Relaxed point defects in ZnTeO4 (P21/c)

Each is one defect in a periodic cell, named by the atoms that it adds and removes. Nearby atoms may have rearranged, and its site needn't be the most stable one. Unless it was free, the lattice is the bulk crystal's, which may come from another functional.

Zn in place of one Te atom (O64Te15Zn17, charge -4), loosely relaxed in r2SCAN:
96
Lattice="-6.0869 0 9.3026 -6.1595 -9.4196 -0.0411 6.1595 -9.4196 0.0411" pbc="T T T"
Te -3.073 -14.122 -0.012
Zn -6.041 -9.384 -0.01
Te 3.079 -9.419 0.02
O -1.665 -5.545 0.842
O 1.63 -15.139 0.865
O -1.662 -14.985 0.853
O -4.631 -10.532 0.904
O 1.67 -10.489 0.873
O -1.554 -10.257 0.888
O 4.515 -10.233 0.884
O 1.653 -5.779 0.857
O -3.174 -12.878 1.479
O 0.166 -12.642 1.494
O 2.991 -8.119 1.508
O 0.151 -7.894 1.47
O -6.043 -7.844 1.474
O -3.154 -3.41 1.456
O 0.095 -3.304 1.533
O -3.196 -8.067 1.561
Zn -1.541 -11.621 2.178
Zn -1.575 -7.144 2.247
Te -4.632 -11.762 2.263
Te -4.556 -7.063 2.307
Te 1.55 -7.061 2.348
Zn -1.516 -2.369 2.318
Zn -1.507 -16.471 2.355
Te 1.566 -11.78 2.353
O -3.183 -15.654 3.18
O 0.126 -15.417 3.211
O -3.204 -11.016 3.232
O 2.989 -10.946 3.23
O -6.078 -10.772 3.216
O 0.152 -10.731 3.221
O -3.197 -6.144 3.219
O 0.113 -6.033 3.196
O -7.551 -8.592 3.747
O -1.384 -13.278 3.79
O -4.688 -13.099 3.78
O -1.383 -8.602 3.787
O -4.699 -8.377 3.799
O 1.476 -8.37 3.828
O -1.376 -3.894 3.79
O -4.689 -3.637 3.797
Te -6.113 -14.133 4.628
Zn -3.045 -14.128 4.649
Zn -3.056 -9.452 4.573
Te -6.124 -9.42 4.63
Te 0.024 -14.124 4.672
Zn -9.191 -9.388 4.686
Te 0.036 -9.42 4.671
Zn -3.045 -4.708 4.65
O -1.401 -15.159 5.52
O -4.705 -14.98 5.51
O -7.55 -10.462 5.461
O -1.405 -10.469 5.514
O -4.696 -10.247 5.513
O -1.4 -5.781 5.504
O -4.713 -5.525 5.51
O 1.454 -10.236 5.555
O -6.17 -8.067 6.043
O -9.044 -7.822 6.027
O -6.214 -12.842 6.09
O -2.906 -12.603 6.121
O -0.081 -8.108 6.121
O -2.918 -7.893 6.111
O -6.201 -3.386 6.106
O -2.891 -3.273 6.082
Zn -4.581 -11.786 6.946
Te -7.69 -11.775 6.953
Te -1.479 -11.777 6.993
Te -7.617 -7.077 6.997
Zn -4.573 -7.051 6.982
Te -1.496 -7.059 6.99
Zn -4.547 -16.638 7.123
Zn -4.514 -2.273 7.054
O -9.052 -10.772 7.699
O -6.255 -15.617 7.807
O -2.915 -15.38 7.821
O -6.204 -10.994 7.786
O -2.92 -10.719 7.834
O -6.184 -6.114 7.766
O -2.935 -6.009 7.844
O -0.08 -10.944 7.872
O -4.426 -13.273 8.447
O -7.72 -13.12 8.435
O -10.693 -8.582 8.372
O -7.616 -8.307 8.355
O -7.744 -3.64 8.443
O -4.444 -8.604 8.458
O -1.598 -8.349 8.469
O -4.423 -3.874 8.458
Zn -6.088 -14.128 9.3
Te -3.016 -14.137 9.313
Zn -6.206 -9.454 9.27
Zn -9.166 -9.419 9.281
Zn -6.088 -4.708 9.3

Zn in place of one Te atom (O64Te15Zn17, charge -3, atomic moments summing to 0.9 μB), loosely relaxed in r2SCAN:
96
Lattice="-6.0869 0 9.3026 -6.1595 -9.4196 -0.0411 6.1595 -9.4196 0.0411" pbc="T T T"
Te -3.073 -14.124 -0.014
Zn -6.064 -9.411 0.007
Te 3.079 -9.419 0.02
O -1.663 -5.537 0.845
O 1.629 -15.14 0.869
O -1.661 -14.983 0.853
O -4.597 -10.522 0.886
O 1.655 -10.481 0.867
O -1.578 -10.228 0.896
O 4.51 -10.239 0.89
O 1.651 -5.777 0.858
O -3.17 -12.868 1.472
O 0.15 -12.626 1.484
O -3.204 -8.064 1.496
O 2.991 -8.119 1.505
O -6.048 -7.855 1.454
O 0.146 -7.898 1.469
O -3.161 -3.406 1.458
O 0.105 -3.275 1.523
Zn -1.541 -11.663 2.197
Zn -1.572 -7.135 2.245
Te 1.559 -11.775 2.348
Te -4.62 -11.747 2.26
Te -4.564 -7.081 2.29
Te 1.549 -7.063 2.346
Zn -1.519 -2.363 2.326
Zn -1.511 -16.472 2.351
O -3.186 -15.655 3.18
O 0.135 -15.427 3.204
O -3.187 -11.001 3.218
O 2.981 -10.943 3.226
O -6.071 -10.761 3.204
O 0.133 -10.722 3.202
O -3.191 -6.18 3.207
O 0.112 -6.028 3.191
O -7.551 -8.592 3.748
O -1.382 -13.288 3.792
O -4.691 -13.086 3.776
O -1.383 -8.595 3.793
O -4.695 -8.38 3.79
O 1.474 -8.369 3.826
O -1.387 -3.891 3.793
O -4.693 -3.641 3.79
Te -6.117 -14.126 4.627
Zn -3.044 -14.128 4.65
Te -6.124 -9.419 4.63
Zn -3.054 -9.446 4.592
Te 0.027 -14.133 4.675
Zn -9.194 -9.393 4.668
Te 0.036 -9.419 4.67
Zn -3.044 -4.709 4.65
O -1.398 -15.172 5.524
O -4.706 -14.969 5.509
O -7.553 -10.459 5.47
O -1.401 -10.469 5.516
O -4.697 -10.246 5.512
O 1.454 -10.243 5.549
O -1.397 -5.777 5.511
O -4.702 -5.527 5.507
O -9.061 -7.838 6.041
O -6.223 -12.831 6.097
O -2.903 -12.603 6.121
O -6.178 -8.078 6.056
O -0.062 -8.117 6.14
O -2.91 -7.896 6.116
O -6.201 -3.391 6.11
O -2.898 -3.239 6.094
Te -7.684 -11.759 6.969
Zn -4.577 -11.785 6.95
Te -1.479 -11.776 6.996
Te -7.629 -7.091 6.999
Zn -4.57 -7.056 6.974
Te -1.487 -7.062 6.994
Zn -4.548 -16.595 7.103
Zn -4.516 -2.284 7.057
O -6.238 -15.632 7.817
O -2.919 -15.39 7.828
O -6.201 -10.983 7.806
O -9.044 -10.775 7.763
O -2.919 -10.718 7.837
O -6.193 -6.144 7.778
O -2.928 -6.013 7.843
O -0.075 -10.941 7.873
O -4.427 -13.275 8.448
O -7.718 -13.119 8.431
O -10.669 -8.611 8.363
O -7.651 -8.317 8.373
O -7.74 -3.641 8.443
O -4.439 -8.599 8.452
O -1.584 -8.357 8.474
O -4.425 -3.882 8.455
Zn -6.088 -14.129 9.301
Te -3.016 -14.134 9.315
Zn -9.167 -9.419 9.281
Zn -6.183 -9.428 9.252
Zn -6.088 -4.709 9.301

Te in place of one O atom (O63Te17Zn16, charge +2), loosely relaxed in r2SCAN:
96
Lattice="-6.0869 0 9.3026 -6.1595 -9.4196 -0.0411 6.1595 -9.4196 0.0411" pbc="T T T"
Zn 0.04 -13.922 0.036
Te -3.051 -9.378 0.009
Zn -0.04 -9.392 0.002
Te 2.982 -9.439 0.042
Te 3.036 -4.701 0.059
Te -0.108 -17.219 0.161
Zn -0.153 -1.63 0.184
O 1.705 -15.135 0.78
O -1.659 -10.306 0.816
O -1.663 -5.477 0.823
O -0.951 -15.7 0.95
O 1.592 -10.498 0.854
O -4.56 -10.333 0.896
O 1.463 -5.761 0.881
O 4.436 -10.177 0.956
O -3.221 -12.708 1.524
O 0.108 -12.613 1.511
O -3.01 -8.126 1.476
O 2.971 -8.087 1.474
O 0.106 -7.951 1.497
O -3.164 -3.366 1.459
O 0.131 -3.042 1.482
Zn -1.533 -11.732 2.344
Zn -1.49 -7.016 2.293
Te 1.515 -7.047 2.302
Te 1.554 -11.784 2.351
Te -4.557 -11.689 2.409
Te -4.513 -7.056 2.4
Zn -1.568 -2.356 2.56
Zn -1.561 -16.321 2.776
O -3.261 -15.526 3.126
O -3.145 -10.854 3.249
O 2.944 -10.897 3.228
O -6.046 -10.693 3.199
O 0.129 -10.702 3.152
O -3.118 -6.208 3.238
O 0.105 -5.997 3.223
O -6.012 -6.004 3.301
O -7.492 -8.591 3.707
O -1.386 -13.266 3.803
O -4.698 -13.041 3.785
O -1.367 -8.546 3.783
O 1.497 -8.312 3.822
O -1.41 -3.887 3.803
O -4.689 -3.622 3.801
O -4.68 -8.393 3.875
Te -6.113 -14.081 4.616
Zn -3.044 -9.422 4.63
Te 0.047 -9.401 4.602
Zn -3.041 -14.073 4.654
Te 0.033 -14.094 4.702
Te -6.111 -9.405 4.705
Zn 3.119 -9.409 4.668
Zn -3.067 -4.653 4.687
O -1.415 -15.162 5.509
O -4.709 -14.904 5.519
O -1.401 -10.461 5.455
O -7.588 -10.435 5.47
O -4.716 -10.286 5.537
O 1.447 -10.206 5.521
O -1.369 -5.697 5.542
O -4.69 -5.452 5.565
O -9.038 -7.896 6.025
O -2.996 -7.95 5.999
O -6.218 -12.775 6.067
O -2.95 -12.589 6.084
O -6.227 -8.081 6.118
O -0.084 -8.096 6.099
O -2.892 -3.136 6.128
O -0.068 -12.802 6.155
Zn -4.521 -16.473 6.721
Te -1.598 -7.09 6.807
Te -1.53 -11.744 6.896
Zn -4.547 -2.362 6.885
Te -7.635 -11.733 6.986
Zn -4.589 -11.728 6.978
Te -7.665 -7.031 6.951
Zn -4.591 -7.03 6.956
O -0.073 -10.848 7.693
O -2.902 -6.044 7.698
O -2.91 -15.349 7.766
O -6.229 -10.842 7.803
O -9.145 -10.671 7.822
O -2.911 -10.688 7.832
O -6.231 -6.219 7.803
O -6.201 -15.928 7.913
O -4.415 -13.204 8.404
O -7.643 -13.067 8.383
O -4.463 -8.577 8.431
O -1.683 -8.359 8.358
O -10.516 -8.348 8.433
O -7.745 -8.337 8.417
O -7.705 -3.536 8.432
O -4.461 -3.853 8.467
Zn -6.117 -4.798 9.225
Te -3.011 -14.076 9.281

Te in place of one O atom (O63Te17Zn16, charge +4), loosely relaxed in r2SCAN:
96
Lattice="-6.0869 0 9.3026 -6.1595 -9.4196 -0.0411 6.1595 -9.4196 0.0411" pbc="T T T"
Zn 0.021 -9.422 0.03
Te 3.079 -4.725 0.024
Te 0.123 -16.777 0.125
Te -3.021 -9.415 0.054
Te 3.089 -9.415 0.084
Zn -0.092 -1.542 0.194
O 1.479 -15.23 0.635
O -1.56 -15.003 0.788
O -1.617 -10.339 0.829
O -1.717 -5.55 0.802
O 1.681 -10.483 0.888
O -4.504 -10.401 0.908
O 1.657 -5.777 0.851
O 4.513 -10.186 1.013
O 0.151 -3.08 1.444
O -3.153 -12.854 1.489
O -2.99 -8.164 1.494
O 3.067 -8.068 1.549
O 0.156 -7.898 1.466
O -3.207 -3.473 1.479
O 0.124 -12.573 1.554
Te 1.559 -7.06 2.343
Zn -1.47 -7.04 2.306
Te -4.538 -11.784 2.392
Te 1.585 -11.779 2.379
Zn -1.5 -11.748 2.378
Zn -1.536 -2.382 2.526
Te -4.506 -7.192 2.563
Zn -1.602 -16.331 2.813
O -3.271 -15.54 3.219
O -3.127 -10.945 3.227
O -5.987 -10.723 3.196
O 0.16 -10.687 3.168
O -3.112 -6.217 3.232
O 0.114 -5.988 3.189
O 0.094 -15.433 3.252
O 2.996 -10.946 3.259
O -7.439 -8.614 3.727
O -1.399 -13.275 3.827
O -4.707 -13.074 3.795
O -1.38 -8.568 3.82
O 1.498 -8.323 3.842
O -1.417 -3.897 3.805
O -4.699 -3.635 3.825
O -4.608 -8.416 4.044
Te 0.052 -9.418 4.626
Zn -3.047 -14.063 4.692
Te 0.017 -14.126 4.689
Te -6.101 -9.468 4.736
Zn -3.007 -9.531 4.712
Zn 3.132 -9.432 4.654
Zn -3.085 -4.67 4.679
Te 0.02 -4.686 4.672
O -1.418 -15.228 5.494
O -4.725 -14.902 5.527
O -7.59 -10.478 5.468
O -1.378 -10.501 5.474
O 1.461 -10.21 5.536
O -1.414 -5.742 5.538
O -4.711 -5.55 5.506
O -4.702 -10.35 5.57
O -6.264 -12.825 6.124
O -2.956 -12.594 6.112
O -0.072 -8.087 6.133
O -9.028 -7.971 6.06
O -2.995 -7.97 6.099
O -6.239 -3.455 6.138
O -2.922 -3.161 6.134
O -6.227 -8.163 6.179
Zn -4.507 -16.512 6.614
Te -1.582 -7.097 6.848
Te -1.517 -11.786 6.93
Zn -4.574 -2.385 6.852
Te -7.682 -11.732 6.968
Zn -4.583 -11.731 6.997
Te -7.659 -7.064 6.959
Zn -4.605 -7.062 6.989
O -0.045 -10.912 7.701
O -6.186 -15.719 7.829
O -2.95 -15.398 7.752
O -9.179 -10.639 7.817
O -6.235 -6.241 7.827
O -2.895 -6.019 7.805
O -6.262 -10.931 7.855
O -2.842 -10.663 7.862
O -4.411 -13.18 8.402
O -7.772 -13.049 8.443
O -1.497 -8.288 8.448
O -4.383 -8.566 8.493
O -10.695 -8.369 8.516
O -7.766 -8.345 8.455
O -4.439 -3.882 8.466
O -7.725 -3.596 8.45
Te -3.039 -14.119 9.252
Zn -6.087 -13.648 9.294
Zn -6.096 -4.819 9.26

Te in place of one O atom (O63Te17Zn16, charge +6), loosely relaxed in r2SCAN:
96
Lattice="-6.0869 0 9.3026 -6.1595 -9.4196 -0.0411 6.1595 -9.4196 0.0411" pbc="T T T"
Zn -0.018 -13.738 0.044
Te -3.097 -9.411 0.034
Zn -0.023 -9.389 0.03
Te -0.023 -16.928 0.115
Te 3.047 -9.457 0.111
Zn -0.127 -1.663 0.184
O -1.541 -15.063 0.776
O 1.682 -5.792 0.848
O -1.673 -5.563 0.822
O 1.51 -15.388 0.883
O 1.64 -10.499 0.895
O -4.538 -10.419 0.894
O -1.679 -10.213 0.904
O 4.513 -10.19 1.003
O -3.125 -12.862 1.482
O -3.193 -8.08 1.538
O 3.06 -8.092 1.548
O 0.169 -7.889 1.456
O -3.192 -3.471 1.485
O 0.166 -3.125 1.461
O 0.118 -12.581 1.551
Zn -1.411 -7.065 2.304
Te -4.529 -11.795 2.388
Te 1.573 -11.788 2.384
Zn -1.503 -11.745 2.359
Te 1.571 -7.056 2.352
Zn -1.532 -2.372 2.546
Te -4.361 -6.909 2.572
Zn -1.615 -16.375 2.768
O -6.012 -6.085 3.095
O -3.251 -15.548 3.221
O -3.119 -10.955 3.22
O -5.998 -10.744 3.192
O 0.143 -10.709 3.18
O 0.141 -5.974 3.198
O 2.981 -10.955 3.262
O -2.941 -6.08 3.298
O -7.503 -8.632 3.694
O -4.682 -8.396 3.708
O -1.373 -13.356 3.781
O -4.664 -13.07 3.809
O -1.388 -8.558 3.791
O 1.486 -8.331 3.838
O -1.381 -3.854 3.838
O -4.697 -3.673 3.807
Te -6.104 -14.082 4.632
Zn -3.024 -9.479 4.626
Te 0.038 -9.416 4.617
Zn -3.034 -14.09 4.707
Te -6.137 -9.442 4.676
Zn 3.1 -9.442 4.673
Te -6.131 -4.702 4.68
Zn -3.051 -4.553 4.753
O -4.696 -5.602 5.445
O -1.401 -15.245 5.474
O -7.58 -10.462 5.475
O -1.408 -10.481 5.459
O -4.681 -10.226 5.514
O 1.439 -10.203 5.546
O -4.716 -14.891 5.553
O -1.388 -5.673 5.578
O -6.226 -12.784 6.134
O -2.975 -12.596 6.125
O -6.227 -8.142 6.129
O -0.083 -8.068 6.114
O -9.042 -7.963 6.071
O -2.994 -7.95 6.061
O -6.235 -3.439 6.129
O -2.921 -3.13 6.163
Zn -4.515 -16.497 6.639
Te -1.581 -7.076 6.82
Te -1.53 -11.76 6.911
Zn -4.57 -2.336 6.886
Te -7.655 -11.72 6.979
Zn -4.591 -11.706 6.99
Te -7.662 -7.071 6.958
Zn -4.601 -7.104 7.005
O -0.071 -10.886 7.696
O -2.936 -15.391 7.779
O -9.165 -10.641 7.829
O -6.224 -6.261 7.816
O -2.891 -6.036 7.801
O -6.165 -15.766 7.908
O -6.242 -10.908 7.878
O -2.881 -10.686 7.867
O -7.749 -13.056 8.449
O -1.489 -8.314 8.441
O -7.701 -3.581 8.45
O -4.434 -13.307 8.451
O -4.386 -8.58 8.493
O -10.751 -8.414 8.491
O -7.819 -8.31 8.497
O -4.427 -3.892 8.461
Te -2.958 -14.095 9.262
Zn -6.051 -4.862 9.26
Te -2.994 -4.731 9.322

Te in place of one O atom (O63Te17Zn16, charge +5, atomic moments summing to 0.9 μB), loosely relaxed in r2SCAN:
96
Lattice="-6.0869 0 9.3026 -6.1595 -9.4196 -0.0411 6.1595 -9.4196 0.0411" pbc="T T T"
Zn -0.006 -13.699 0.025
Te -3.055 -9.42 0.042
Zn 0.007 -9.41 0.032
Te 3.087 -4.728 0.022
Te 0.043 -16.865 0.101
Te 3.073 -9.442 0.105
Zn -0.111 -1.625 0.188
O 1.526 -15.28 0.757
O -1.553 -15.03 0.784
O 1.667 -5.784 0.85
O -1.691 -5.554 0.816
O 1.663 -10.491 0.896
O -4.523 -10.407 0.901
O -1.642 -10.283 0.865
O 4.524 -10.18 1.013
O -3.137 -12.856 1.484
O -3.086 -8.123 1.494
O 0.159 -7.894 1.46
O -3.197 -3.464 1.483
O 0.161 -3.109 1.455
O 0.125 -12.575 1.557
O 3.063 -8.081 1.55
Zn -1.45 -7.059 2.302
Te 1.561 -7.057 2.348
Te -4.532 -11.788 2.389
Te 1.583 -11.785 2.389
Zn -1.5 -11.747 2.371
Te -4.452 -7.039 2.541
Zn -1.531 -2.377 2.543
Zn -1.61 -16.352 2.77
O -3.263 -15.546 3.22
O 0.109 -15.443 3.202
O -3.123 -10.95 3.225
O -5.993 -10.743 3.201
O 0.154 -10.698 3.175
O 0.123 -5.983 3.192
O 2.992 -10.945 3.261
O -3.043 -6.156 3.264
O -7.462 -8.618 3.704
O -1.389 -13.303 3.814
O -4.685 -13.076 3.797
O -1.385 -8.565 3.807
O 1.49 -8.326 3.839
O -1.409 -3.882 3.819
O -4.699 -3.651 3.824
O -4.633 -8.424 3.883
Te -6.127 -14.092 4.625
Te 0.045 -9.418 4.622
Zn -3.042 -14.075 4.697
Te -6.113 -9.451 4.703
Zn -3.016 -9.505 4.676
Zn 3.12 -9.426 4.66
Te -6.139 -4.705 4.666
Zn -3.077 -4.614 4.727
O -1.414 -15.229 5.49
O -4.725 -14.889 5.536
O -7.584 -10.463 5.473
O -1.394 -10.49 5.471
O 1.452 -10.203 5.542
O -4.709 -5.573 5.486
O -4.693 -10.289 5.558
O -1.405 -5.703 5.556
O -6.248 -12.802 6.121
O -2.969 -12.591 6.118
O -6.225 -8.147 6.15
O -0.077 -8.073 6.118
O -9.036 -7.964 6.061
O -2.992 -7.965 6.088
O -6.236 -3.444 6.136
O -2.923 -3.146 6.148
Zn -4.509 -16.494 6.616
Te -1.579 -7.084 6.832
Te -1.525 -11.776 6.925
Zn -4.574 -2.359 6.871
Te -7.668 -11.727 6.97
Zn -4.587 -11.726 6.998
Te -7.662 -7.068 6.958
Zn -4.603 -7.088 7.003
O -0.06 -10.896 7.699
O -2.945 -15.401 7.769
O -9.172 -10.644 7.824
O -6.23 -6.26 7.825
O -2.891 -6.031 7.805
O -6.174 -15.737 7.866
O -6.25 -10.926 7.867
O -2.86 -10.672 7.869
O -4.424 -13.242 8.42
O -7.759 -13.053 8.444
O -1.476 -8.299 8.446
O -4.377 -8.574 8.498
O -10.729 -8.399 8.489
O -7.789 -8.339 8.466
O -4.432 -3.888 8.463
O -7.721 -3.592 8.45
Te -3.008 -14.117 9.268
Zn -6.079 -4.844 9.251

Te in place of one Zn atom (O64Te17Zn15, charge +4), loosely relaxed in r2SCAN:
96
Lattice="-6.0869 0 9.3026 -6.1595 -9.4196 -0.0411 6.1595 -9.4196 0.0411" pbc="T T T"
Zn -0.014 -14.097 0.007
Te -6.157 -9.422 -0.041
Te 2.995 -9.411 0.042
O -4.631 -10.397 0.793
O -1.655 -5.535 0.843
O 1.615 -15.233 0.854
O -1.656 -14.948 0.874
O 1.65 -10.488 0.856
O -1.646 -10.284 0.867
O 4.626 -10.22 0.925
O 1.649 -5.774 0.865
O -6.074 -8.023 1.325
O -3.196 -12.785 1.433
O -3.186 -8.126 1.39
O 0.137 -12.609 1.481
O 3.024 -8.136 1.492
O 0.137 -7.916 1.474
O -3.17 -3.414 1.46
O 0.128 -3.164 1.451
Zn -1.527 -11.799 2.328
Te -4.561 -7.051 2.31
Zn -1.496 -7.072 2.325
Zn -1.564 -16.423 2.391
Te -4.628 -11.833 2.37
Te 1.551 -11.794 2.365
Te 1.539 -7.058 2.354
Zn -1.533 -2.465 2.423
O 0.122 -15.476 3.13
O -3.206 -10.904 3.114
O -6.053 -10.726 3.141
O -3.205 -15.648 3.189
O 2.991 -10.926 3.176
O 0.12 -10.734 3.201
O -3.137 -6.247 3.174
O 0.115 -6.002 3.186
O -7.543 -8.581 3.735
O -4.696 -8.385 3.706
O -1.38 -13.295 3.809
O -4.677 -13.086 3.814
O -1.398 -8.612 3.815
O 1.478 -8.368 3.829
O -1.389 -3.89 3.812
O -4.686 -3.666 3.804
Te -6.138 -9.42 4.633
Te -6.124 -4.711 4.63
Zn -3.05 -4.7 4.64
Zn -3.037 -14.143 4.661
Zn -3.044 -9.421 4.65
Te 0.052 -9.423 4.665
Te 0.036 -4.712 4.67
Zn -3.044 -0.004 4.651
O -1.401 -15.177 5.495
O -4.699 -14.953 5.488
O -7.564 -10.475 5.472
O -4.689 -10.231 5.485
O -1.41 -5.756 5.485
O -4.708 -5.547 5.49
O -1.39 -10.457 5.594
O 1.455 -10.262 5.566
O -6.203 -12.841 6.114
O -2.951 -12.596 6.126
O -6.207 -8.11 6.098
O -9.077 -7.918 6.124
O -2.883 -3.193 6.111
O -0.035 -8.117 6.159
O -2.881 -7.939 6.185
O -6.208 -3.366 6.17
Zn -4.554 -16.38 6.876
Te -7.626 -11.785 6.946
Te -7.637 -7.049 6.934
Te -1.461 -7.008 6.929
Zn -4.524 -2.418 6.914
Zn -4.592 -11.771 6.975
Te -1.527 -11.793 6.988
Zn -4.56 -7.045 6.971
O -6.215 -15.68 7.848
O -2.917 -15.43 7.838
O -6.224 -10.926 7.825
O -9.11 -10.706 7.809
O -6.223 -6.235 7.818
O -2.9 -10.717 7.91
O -2.891 -6.058 7.868
O -0.015 -10.819 7.975
O -7.736 -13.069 8.435
O -10.712 -8.622 8.374
O -4.441 -8.559 8.432
O -7.738 -8.355 8.444
O -4.429 -3.895 8.427
O -7.702 -3.61 8.445
O -4.431 -13.309 8.456
O -1.455 -8.447 8.507
Te -9.085 -9.432 9.26
Zn -6.087 -9.421 9.301
Te -9.166 -4.712 9.28
Zn -6.072 -4.747 9.292
Te -3.007 -4.712 9.322

Te in place of one Zn atom (O64Te17Zn15, charge +2), loosely relaxed in r2SCAN:
96
Lattice="-6.0869 0 9.3026 -6.1595 -9.4196 -0.0411 6.1595 -9.4196 0.0411" pbc="T T T"
Zn -0.006 -14.126 0.009
Te -2.96 -9.412 -0.02
O -4.455 -10.448 0.81
O 1.647 -15.204 0.874
O -1.661 -14.968 0.857
O 1.599 -10.489 0.858
O -1.601 -10.263 0.889
O 4.426 -10.263 0.902
O 1.642 -5.759 0.869
O -1.652 -5.528 0.85
O -6.012 -7.902 1.427
O 0.142 -3.125 1.435
O -3.167 -12.819 1.456
O 0.14 -12.628 1.487
O -3.148 -8.114 1.453
O 2.976 -8.129 1.488
O 0.138 -7.9 1.478
O -3.169 -3.407 1.458
Te -4.592 -11.801 2.338
Zn -1.511 -11.804 2.347
Zn -1.497 -7.061 2.332
Te -4.554 -7.038 2.336
Zn -1.538 -16.441 2.367
Te 1.552 -11.793 2.361
Te 1.55 -7.062 2.352
Zn -1.531 -2.415 2.393
O -6.029 -10.692 3.107
O -3.188 -15.655 3.184
O 0.134 -15.439 3.174
O -3.175 -10.935 3.166
O 2.972 -10.938 3.208
O 0.124 -10.736 3.207
O -3.135 -6.218 3.199
O 0.122 -5.998 3.188
O -7.545 -8.588 3.732
O -1.386 -13.304 3.8
O -4.69 -13.081 3.792
O -1.381 -8.59 3.819
O -4.678 -8.361 3.764
O 1.469 -8.361 3.844
O -1.383 -3.878 3.804
O -4.684 -3.662 3.8
Zn -3.043 -14.151 4.642
Te -6.129 -9.413 4.625
Te -6.124 -4.713 4.628
Zn -3.044 -9.421 4.651
Te 0.042 -9.431 4.675
Zn -3.045 -4.693 4.657
Te 0.036 -4.711 4.67
Zn -3.043 -0.005 4.653
O -1.404 -15.184 5.497
O -4.706 -14.965 5.495
O -7.555 -10.482 5.459
O -1.409 -10.483 5.536
O -4.706 -10.253 5.482
O -1.398 -5.761 5.507
O -4.702 -5.541 5.496
O 1.456 -10.256 5.57
O -6.21 -12.844 6.112
O -2.953 -12.626 6.101
O -6.211 -8.108 6.093
O -9.059 -7.907 6.092
O -2.914 -7.904 6.129
O -6.223 -3.406 6.122
O -2.898 -3.187 6.116
O -0.061 -8.154 6.196
Zn -4.557 -16.429 6.902
Te -7.638 -7.05 6.938
Zn -4.548 -2.41 6.933
Te -7.636 -11.78 6.951
Zn -4.589 -11.782 6.97
Te -1.533 -11.807 6.965
Zn -4.578 -7.041 6.953
Te -1.498 -7.04 6.962
O -2.918 -15.436 7.839
O -6.223 -10.943 7.824
O -9.06 -10.712 7.815
O -2.937 -10.729 7.849
O -6.226 -6.213 7.81
O -2.922 -6.019 7.84
O -6.23 -15.718 7.864
O -0.071 -10.949 7.87
O -4.437 -13.318 8.449
O -7.73 -13.084 8.431
O -10.504 -8.571 8.4
O -4.484 -8.58 8.414
O -7.682 -8.352 8.443
O -4.428 -3.876 8.444
O -7.734 -3.641 8.425
O -1.64 -8.386 8.489
Zn -6.086 -9.421 9.301
Te -3.122 -9.429 9.321
Te 0.073 -9.417 9.338
Te -9.167 -4.712 9.279
Zn -6.083 -4.72 9.294
Te -3.008 -4.712 9.322

Te in place of one Zn atom (O64Te17Zn15, charge +3, atomic moments summing to 0.9 μB), loosely relaxed in r2SCAN:
96
Lattice="-6.0869 0 9.3026 -6.1595 -9.4196 -0.0411 6.1595 -9.4196 0.0411" pbc="T T T"
Zn -0.009 -14.111 0.005
Te -6.156 -9.421 -0.041
Te 2.975 -9.416 0.03
O -4.533 -10.431 0.806
O -1.655 -5.531 0.848
O 1.631 -15.215 0.866
O -1.658 -14.957 0.866
O 1.623 -10.488 0.858
O -1.622 -10.276 0.877
O 4.515 -10.237 0.917
O 1.645 -5.764 0.868
O -3.18 -12.803 1.445
O -3.167 -8.121 1.418
O -6.045 -7.952 1.382
O 0.134 -3.144 1.444
O 0.139 -12.619 1.484
O 2.996 -8.128 1.489
O 0.136 -7.908 1.475
O -3.169 -3.407 1.458
Zn -1.518 -11.802 2.337
Zn -1.498 -7.067 2.327
Te -4.559 -7.047 2.321
Zn -1.556 -16.425 2.385
Te -4.609 -11.818 2.355
Te 1.551 -11.794 2.364
Te 1.543 -7.059 2.352
Zn -1.533 -2.445 2.411
O -3.188 -10.922 3.144
O -6.042 -10.709 3.123
O -3.201 -15.649 3.189
O 0.128 -15.457 3.154
O 2.982 -10.931 3.191
O 0.122 -10.736 3.205
O -3.138 -6.235 3.185
O 0.117 -6.001 3.188
O -7.544 -8.583 3.734
O -4.687 -8.374 3.736
O -1.382 -13.3 3.805
O -4.684 -13.084 3.803
O -1.39 -8.601 3.816
O 1.474 -8.365 3.835
O -1.386 -3.886 3.808
O -4.684 -3.665 3.802
Te -6.133 -9.416 4.629
Te -6.124 -4.711 4.63
Zn -3.047 -4.702 4.647
Zn -3.04 -14.141 4.653
Zn -3.044 -9.422 4.65
Te 0.047 -9.426 4.67
Te 0.036 -4.712 4.671
Zn -3.044 -0.002 4.65
O -1.403 -15.179 5.497
O -4.7 -14.957 5.492
O -7.56 -10.478 5.465
O -4.698 -10.242 5.484
O -1.403 -5.759 5.496
O -4.705 -5.543 5.494
O -1.399 -10.468 5.565
O 1.456 -10.259 5.567
O -6.204 -12.842 6.111
O -2.95 -12.608 6.114
O -6.21 -8.108 6.095
O -9.068 -7.912 6.109
O -6.213 -3.385 6.146
O -2.887 -3.194 6.11
O -0.047 -8.135 6.177
O -2.898 -7.921 6.156
Zn -4.555 -16.4 6.887
Te -7.631 -11.785 6.947
Te -7.638 -7.048 6.936
Te -1.479 -7.023 6.945
Zn -4.531 -2.417 6.916
Zn -4.589 -11.776 6.972
Te -1.528 -11.798 6.978
Zn -4.569 -7.041 6.962
O -2.919 -15.436 7.842
O -6.224 -10.935 7.824
O -9.082 -10.714 7.811
O -6.225 -6.224 7.816
O -6.221 -15.7 7.857
O -0.044 -10.891 7.918
O -2.918 -10.722 7.883
O -2.907 -6.041 7.856
O -7.732 -13.079 8.432
O -10.602 -8.604 8.381
O -4.466 -8.566 8.421
O -7.712 -8.356 8.442
O -4.428 -3.886 8.434
O -7.717 -3.628 8.434
O -4.432 -13.312 8.451
O -1.554 -8.415 8.495
Te -9.067 -9.427 9.271
Zn -6.087 -9.421 9.301
Te -9.166 -4.712 9.28
Zn -6.077 -4.733 9.294
Te -3.007 -4.712 9.322
